Relaxed surfaces of TeBa3O6 (P-1)

Miller indices refer to the conventional cell with roughly a = 10.7 Å, b = 10.7 Å, c = 8.8 Å, alpha = 65.6°, beta = 65.6°, gamma = 80.1°. A slab's termination, or an adsorbate's site, needn't be the most stable one. Unless it was free, the lattice is the bulk crystal's, which may come from another functional.

A (112) slab (45 Ba, 90 O and 15 Te atoms), relaxed in r2SCAN with the first 50 atoms held:
150
Lattice="13.7237 0 0 -0.117 13.8353 0 0 0 27.6175" pbc="T T F"
Ba 5.385 9.939 12.307
O 13.48 0.387 12.362
O 5.482 3.158 12.427
O 10.734 5.866 12.427
O 2.435 8.51 12.366
O 8.096 11.507 12.363
Ba 3.923 5.439 12.483
Ba 9.763 8.388 12.499
Ba 8.353 4.074 12.604
Ba 6.949 0.097 12.697
Ba 0.026 6.922 12.678
Ba 12.346 2.945 12.772
O 9.965 1.152 12.948
Ba 3.053 1.58 12.893
O 1.494 3.861 12.949
Ba 10.819 12.466 12.877
O 7.219 6.632 13.013
O 12.485 9.347 13.013
O 4.423 12.344 13.009
Ba 1.473 10.914 13.069
O 7.873 1.976 14.472
O 1.957 6.038 14.508
O 6.042 8.701 14.517
O 2.369 13.204 14.546
O 13.011 11.501 14.588
O 10.337 3.184 14.721
O 13.238 4.789 14.656
O 10.587 10.336 14.725
O 4.888 0.594 14.812
O 5.16 6.085 14.798
Ba 3.264 8.173 14.821
Ba 8.032 10.652 14.802
Ba 0.095 0.056 14.891
Te 9.642 1.364 14.862
Te 1.379 4.25 14.861
Te 6.899 6.974 14.891
Te 12.419 9.698 14.922
Te 4.156 12.584 14.92
Ba 5.765 3.296 14.98
Ba 10.534 5.774 14.962
O 8.638 7.863 14.984
O 8.909 13.354 14.971
O 3.21 3.611 15.057
O 0.56 9.159 15.127
O 3.461 10.763 15.062
O 11.428 0.744 15.237
O 0.786 2.446 15.195
O 7.756 5.247 15.266
O 11.841 7.909 15.274
O 5.925 11.972 15.311
O 0.693 4.375 7.992
O 3.315 12.812 8.03
O 9.211 1.679 8.096
Ba 12.307 3.249 8.061
O 6.114 7.281 8.063
O 11.778 10.139 8.091
Ba 2.891 1.296 8.245
Ba 10.698 12.297 8.223
Ba 1.378 11.299 8.307
Ba 5.433 9.554 8.43
Ba 4.237 5.782 8.483
O 2.976 8.085 8.536
O 8.324 10.906 8.524
Ba 7.107 0.269 8.61
O 5.689 2.496 8.578
Ba 8.331 3.931 8.586
O 11.307 5.571 8.565
Ba 0.075 6.793 8.615
Ba 9.865 8.607 8.555
O 0.211 13.688 8.559
O 0.931 8.953 10.094
O 12.937 1.845 10.155
O 6.295 4.584 10.239
O 9.282 6.404 10.164
O 8.803 12.989 10.213
O 3.808 3.518 10.315
O 3.443 10.085 10.341
O 6.317 11.821 10.264
Ba 10.215 1.31 10.386
Ba 1.279 3.755 10.366
Te 2.687 8.297 10.442
Te 8.15 11.198 10.442
O 11.949 13.015 10.383
Te 0.065 0.098 10.465
Te 5.596 2.817 10.492
Te 11.032 5.718 10.49
Ba 6.912 6.972 10.499
O 11.693 7.556 10.454
Ba 12.538 10.197 10.537
Ba 3.732 12.632 10.524
O 1.817 0.965 10.579
O 10.318 3.908 10.557
O 2.007 6.457 10.559
O 7.445 2.184 10.702
O 7.478 9.407 10.677
O 9.955 10.493 10.678
O 4.985 1.023 10.788
O 12.813 5.079 10.824
O 4.461 7.607 10.806
O 0.833 12.198 10.769
Ba 12.315 2.951 16.745
O 9.432 1.572 16.816
O 1.299 4.549 16.822
O 6.601 7.287 16.831
Ba 2.943 1.505 16.855
O 12.323 10.092 16.884
Ba 10.844 12.429 16.908
O 3.804 12.789 16.886
Ba 7.054 0 17.034
Ba 1.456 10.973 17.016
Ba 0.081 7.078 17.057
O 11.609 5.446 17.234
O 2.909 8.209 17.2
O 8.427 10.972 17.177
O 5.57 2.233 17.264
Ba 3.995 5.56 17.33
Ba 9.869 8.537 17.339
Ba 5.434 9.873 17.301
O 0.023 13.377 17.302
Ba 8.396 3.982 17.511
O 3.74 3.367 18.878
O 6.085 4.549 18.943
O 9.365 6.213 18.933
O 12.969 1.703 19.043
Te 11.188 5.643 19.047
O 11.702 7.484 19.011
O 0.953 8.964 19.037
Te 8.219 11.182 19.017
O 6.427 11.83 18.976
O 8.838 12.974 18.991
Te 5.55 2.712 19.075
O 10.52 3.837 19.081
Te 2.735 8.325 19.055
O 3.326 10.151 19.067
Te -0.024 13.817 19.103
O 2.114 6.535 19.205
O 1.755 0.89 19.259
O 7.384 2.251 19.281
O 7.55 9.431 19.272
O 9.966 10.565 19.411
Ba 1.23 3.891 19.498
Ba 6.9 7.004 19.474
O 4.486 7.766 19.457
O 11.99 13.069 19.478
Ba 10.132 1.315 19.578
Ba 3.671 12.746 19.605
Ba 12.507 10.212 19.665
O 0.816 12.21 19.688
O 4.945 1.187 19.937
O 12.726 5.131 19.944

A (112) slab (45 Ba, 90 O and 15 Te atoms), relaxed in r2SCAN with the first 56 atoms held:
150
Lattice="13.7237 0 0 -0.117 13.8353 0 0 0 29.0568" pbc="T T F"
O 7.834 1.954 12.307
O 1.918 6.016 12.343
O 6.003 8.679 12.352
O 12.973 11.479 12.423
O 2.331 13.182 12.381
O 13.2 4.766 12.491
O 4.85 0.571 12.647
O 10.299 3.162 12.556
O 5.122 6.062 12.634
O 10.549 10.314 12.56
Ba 7.994 10.63 12.638
Ba 0.057 0.034 12.726
Te 9.603 1.341 12.698
Te 1.34 4.227 12.696
Te 6.861 6.951 12.726
Ba 3.226 8.151 12.656
Ba 5.727 3.273 12.815
Ba 10.496 5.752 12.797
O 8.599 7.841 12.819
Te 12.381 9.676 12.757
Te 4.118 12.561 12.755
O 8.871 13.331 12.806
O 3.172 3.589 12.892
O 3.423 10.741 12.897
O 0.748 2.424 13.03
O 0.521 9.136 12.962
O 11.39 0.721 13.072
O 7.718 5.224 13.101
O 11.803 7.887 13.11
O 5.887 11.949 13.146
Ba 12.287 3.011 14.549
O 9.336 1.581 14.608
O 1.274 4.578 14.605
O 6.54 7.293 14.604
Ba 2.94 1.459 14.741
O 12.266 10.064 14.669
Ba 10.707 12.345 14.725
O 3.795 12.773 14.669
Ba 1.413 10.981 14.846
Ba 0.01 7.003 14.939
Ba 6.81 13.828 14.92
Ba 5.407 9.851 15.014
Ba 3.997 5.537 15.119
Ba 9.837 8.487 15.135
O 3.025 8.059 15.19
O 8.278 10.767 15.191
O 5.663 2.419 15.255
Ba 8.374 3.986 15.311
O 11.324 5.415 15.251
O 0.28 13.538 15.255
O 0.933 8.882 16.714
O 8.741 12.945 16.75
O 12.943 1.772 16.759
O 6.189 4.573 16.83
O 9.27 6.275 16.788
O 6.299 11.695 16.898
O 1.056 8.728 7.616
O 12.93 1.806 7.986
Ba 1.253 3.733 8
O 9.327 6.148 7.958
Ba 10.122 1.374 8.092
Ba 12.503 9.99 8.074
Ba 3.765 12.542 8.06
O 11.826 13.168 8.125
O 3.819 3.353 8.229
Ba 6.896 6.909 8.18
O 1.676 0.803 8.312
O 6.257 4.463 8.337
Te 8.181 11.106 8.427
O 6.254 11.707 8.436
Te 13.64 0.108 8.516
O 11.664 7.402 8.463
O 3.208 10.071 8.543
O 4.931 0.944 8.599
O 7.362 2.041 8.594
Te 5.572 2.723 8.59
O 10.421 3.784 8.591
O 12.785 4.966 8.601
Te 11.015 5.623 8.559
O 2.061 6.406 8.643
Te 2.569 8.254 8.564
O 0.535 12.181 8.604
O 4.394 7.692 8.659
O 7.646 9.326 8.846
O 10.125 10.534 8.819
Ba 5.342 9.938 10.124
O 8.245 11.754 10.227
O 13.38 0.421 10.324
Ba 3.915 5.383 10.28
Ba 9.823 8.435 10.331
O 5.391 2.919 10.435
Ba 8.315 4.036 10.38
O 10.745 5.737 10.4
O 2.141 8.465 10.378
Ba 6.817 0.043 10.602
Ba 12.309 2.957 10.638
Ba -0.045 6.86 10.572
O 9.938 1.157 10.72
Ba 2.959 1.484 10.7
O 1.437 3.815 10.737
Ba 10.854 12.396 10.722
O 7.137 6.598 10.794
O 12.485 9.366 10.812
Ba 1.418 10.966 10.846
O 4.319 12.366 10.813
O 3.756 3.423 16.952
O 11.936 13.004 17.036
Te 0.084 0.026 17.138
Ba 10.063 1.305 17.087
Ba 1.211 3.756 17.102
O 2.046 6.387 17.114
Ba 6.833 6.98 17.136
O 11.696 7.482 17.065
Te 2.701 8.222 17.112
O 3.44 10.027 17.07
Te 8.175 11.137 17.114
O 1.82 0.927 17.233
Te 5.59 2.775 17.159
Te 11.057 5.63 17.159
Ba 3.541 12.61 17.193
O 10.325 3.833 17.272
Ba 12.478 10.171 17.258
O 9.966 10.471 17.296
O 4.98 0.957 17.395
O 7.437 2.199 17.373
O 7.507 9.36 17.421
O 12.818 4.993 17.47
O 4.446 7.524 17.494
O 0.813 12.118 17.494
O 13.518 0.308 19.033
Ba -0.043 7.042 19.039
O 2.388 8.35 19.026
Ba 5.451 10.105 19.017
O 8.064 11.509 19.016
Ba 6.717 13.739 18.975
O 5.398 3.075 19.072
Ba 3.764 5.384 19.07
O 10.78 5.822 19.071
Ba 9.555 8.158 19.126
Ba 8.358 4.394 19.19
Ba 12.41 2.727 19.309
Ba 3.193 1.451 19.36
Ba 10.971 12.71 19.417
O 4.551 12.429 19.506
O 10.47 1.177 19.59
O 7.675 6.665 19.551
O 13.034 9.593 19.643
Ba 1.408 10.658 19.574
O 1.261 4.801 19.683
O 1.901 3.481 19.754
